Relaxed crystal structures

Ba3GaS4Cl (Pnma), relaxed in r2SCAN:
{"group": "Pnma", "cell": {"a": 12.364, "b": 9.61, "c": 8.474}, "sites": [["Ba", "8d", 0.3325, 0.02, 0.9168], ["Ba", "4c", 0.9809, 0.25, 0.0858], ["Ga", "4c", 0.1071, 0.25, 0.6898], ["S", "4c", 1.0076, 0.25, 0.4645], ["S", "4c", 0.2875, 0.25, 0.6378], ["S", "8d", 0.0742, 0.0484, 0.8128], ["Cl", "4c", 0.2304, 0.25, 0.1668]]}

Ba2GaO2N (C2/c), relaxed in r2SCAN:
{"group": "C2/c", "cell": {"a": 5.975, "b": 11.312, "c": 12.614, "beta": 87.55}, "sites": [["Ba", "8f", 0.261, 0.3923, 0.4246], ["Ba", "8f", 0.2373, 0.2018, 0.153], ["Ga", "8f", 0.2348, 0.4949, 0.1723], ["O", "8f", 0.1811, 0.6588, 0.1356], ["O", "8f", 0.2727, 0.4068, 0.0413], ["N", "4e", 0, 0.413, 0.25], ["N", "4e", 0.5, 0.4981, 0.25]]}

Ba6Ga2O3N4 (P-1), relaxed in r2SCAN:
{"group": "P-1", "cell": {"a": 7.984, "b": 5.647, "c": 7.923, "alpha": 90.3, "beta": 119.59, "gamma": 90.19}, "sites": [["Ba", "2i", 0.3343, 0.2357, 0.2666], ["Ba", "2i", 0.7419, 0.2288, 0.0802], ["Ba", "2i", 0.9286, 0.2353, 0.6685], ["Ga", "2i", 0.3377, 0.2663, 0.665], ["N", "2i", 0.1064, 0.2546, 0.4347], ["N", "2i", 0.5833, 0.2641, 0.6978], ["O", "2i", 0.3236, 0.2568, 0.8991], ["O", "1a", 0, 0, 0]]}

Ba3GaN3H2 (P21), relaxed in r2SCAN:
{"group": "P2_1", "cell": {"a": 8.279, "b": 5.751, "c": 8.099, "beta": 120.83}, "sites": [["Ba", "2a", 0.3392, 0.2459, 0.2843], ["Ba", "2a", 0.775, 0.2536, 0.077], ["Ba", "2a", 0.9287, 0.2507, 0.655], ["Ga", "2a", 0.3417, 0.2481, 0.6692], ["N", "2a", 0.1126, 0.2327, 0.4346], ["N", "2a", 0.5781, 0.2507, 0.6919], ["N", "2a", 0.3088, 0.2564, 0.8902], ["H", "2a", 0.4297, 0.3226, 0.0037], ["H", "2a", 0.9984, 0.0009, 0.9979]]}

Ba3GaN3HF (P-1), relaxed in r2SCAN:
{"group": "P-1", "cell": {"a": 8.252, "b": 5.776, "c": 8.076, "alpha": 89.13, "beta": 120.78, "gamma": 92.05}, "sites": [["Ba", "2i", 0.335, 0.2539, 0.2821], ["Ba", "2i", 0.7738, 0.2287, 0.0745], ["Ba", "2i", 0.9295, 0.2587, 0.6582], ["Ga", "2i", 0.3409, 0.2588, 0.6687], ["N", "2i", 0.1099, 0.2523, 0.4346], ["N", "2i", 0.5769, 0.2538, 0.6894], ["N", "2i", 0.3114, 0.2776, 0.8922], ["H", "2i", 0.4344, 0.3447, 0.0053], ["F", "1a", 0, 0, 0], ["F", "1c", 0, 0.5, 0]]}

Ba6Ga2N6HI (Pm), relaxed in r2SCAN:
{"group": "Pm", "cell": {"a": 9.791, "b": 4.667, "c": 9.923, "beta": 119.44}, "sites": [["Ba", "1a", 0, 0, 0], ["Ba", "1a", 0.3174, 0, 0.6476], ["Ba", "1a", 0.6453, 0, 0.2848], ["Ba", "1b", 0.0173, 0.5, 0.352], ["Ba", "1b", 0.2918, 0.5, 0.9822], ["Ba", "1b", 0.649, 0.5, 0.6257], ["Ga", "1a", 0.9914, 0, 0.654], ["Ga", "1b", 0.3277, 0.5, 0.3216], ["N", "1a", 0.1771, 0, 0.8431], ["N", "1a", 0.8076, 0, 0.6808], ["N", "1a", 0.9702, 0, 0.4572], ["N", "1b", 0.1314, 0.5, 0.1374], ["N", "1b", 0.3349, 0.5, 0.5182], ["N", "1b", 0.5216, 0.5, 0.3171], ["H", "1a", 0.7131, 0, 0.5709], ["I", "1b", 0.6587, 0.5, 0.9869]]}

Ba5CaGa2N6 (P1), relaxed in r2SCAN:
{"group": "P1", "cell": {"a": 7.928, "b": 7.786, "c": 5.691, "alpha": 89.91, "beta": 90.31, "gamma": 118.51}, "sites": [["Ca", "1a", 0.375, 0.315, 0.28], ["Ba", "1a", 0.7109, 0.059, 0.2501], ["Ba", "1a", 0.9338, 0.6342, 0.2503], ["Ba", "1a", 0.6338, 0.7007, 0.7514], ["Ba", "1a", 0.29, 0.9278, 0.7487], ["Ba", "1a", 0.0736, 0.3439, 0.7573], ["Ga", "1a", 0.3374, 0.6598, 0.2496], ["Ga", "1a", 0.6668, 0.3231, 0.74], ["N", "1a", 0.1237, 0.4031, 0.2563], ["N", "1a", 0.582, 0.6683, 0.2481], ["N", "1a", 0.3138, 0.8925, 0.2486], ["N", "1a", 0.8908, 0.5724, 0.7523], ["N", "1a", 0.4165, 0.3033, 0.7073], ["N", "1a", 0.6903, 0.092, 0.7511]]}

Ba3GaN3HF (P-1), relaxed in r2SCAN:
{"group": "P-1", "cell": {"a": 7.454, "b": 7.628, "c": 7.236, "alpha": 68.13, "beta": 66.34, "gamma": 64.32}, "sites": [["Ba", "2i", 0.8485, 0.6306, 0.2557], ["Ba", "2i", 0.236, 0.8616, 0.6435], ["Ba", "2i", 0.6695, 0.2889, 0.8334], ["Ga", "2i", 0.2446, 0.2464, 0.2457], ["N", "2i", 0.4777, -0.0028, 0.2562], ["N", "2i", 0.2586, 0.4701, 0.0227], ["N", "2i", 0.0141, 0.2448, 0.4817], ["H", "2i", 0.5542, 0.9799, 0.1072], ["F", "1a", 0, 0, 0], ["F", "1h", 0.5, 0.5, 0.5]]}

Ba3GaN3 (R-3c), relaxed in r2SCAN:
{"group": "R-3c", "cell": {"a": 7.952, "c": 17.515}, "sites": [["Ba", "18e", 0.6169, 0, 0.25], ["Ga", "6a", 0, 0, 0.25], ["N", "18e", 0.2409, 0, 0.25]]}

Ba3GaN3HF (Pnma), relaxed in r2SCAN:
{"group": "Pnma", "cell": {"a": 8.784, "b": 9.541, "c": 8.136}, "sites": [["Ba", "4c", 0.498, 0.25, 0.0954], ["Ba", "8d", 0.2638, 0.0648, 0.7338], ["Ga", "4c", 0.0237, 0.25, 0.9774], ["N", "4c", 0.0169, 0.25, 0.7473], ["N", "4c", 0.8139, 0.25, 0.0376], ["N", "4c", 0.198, 0.25, 0.1014], ["H", "4c", 0.7884, 0.25, 0.1613], ["F", "4b", 0, 0, 0.5]]}

Ba3GaN3HF (Cc), relaxed in r2SCAN:
{"group": "Cc", "cell": {"a": 12.445, "b": 8.128, "c": 7.493, "beta": 120.23}, "sites": [["Ba", "4a", 0, 0.0223, 0], ["Ba", "4a", 0.1183, 0.4565, 0.672], ["Ba", "4a", 0.3042, 0.1442, 0.5727], ["Ga", "4a", 0.2994, 0.2575, 0.0718], ["N", "4a", 0.182, 0.1367, 0.8452], ["N", "4a", 0.3065, 0.4879, 0.0831], ["N", "4a", 0.4216, 0.1306, 0.3091], ["H", "4a", 0.0026, 0.3061, 0.8512], ["F", "4a", 0.0559, 0.252, 0.3236]]}

Ba6Ga2N6H3F (P-1), relaxed in SCAN:
{"group": "P-1", "cell": {"a": 7.444, "b": 7.618, "c": 7.242, "alpha": 68.03, "beta": 66.48, "gamma": 64.54}, "sites": [["Ba", "2i", 0.8492, 0.6308, 0.256], ["Ba", "2i", 0.239, 0.8602, 0.6392], ["Ba", "2i", 0.6664, 0.2918, 0.8333], ["Ga", "2i", 0.2444, 0.2475, 0.2444], ["N", "2i", 0.478, 0.999, 0.2545], ["N", "2i", 0.2582, 0.4721, 0.0218], ["N", "2i", 0.0161, 0.2445, 0.4816], ["H", "2i", 0.5545, 0.9816, 0.1061], ["H", "1a", 0, 0, 0], ["F", "1h", 0.5, 0.5, 0.5]]}
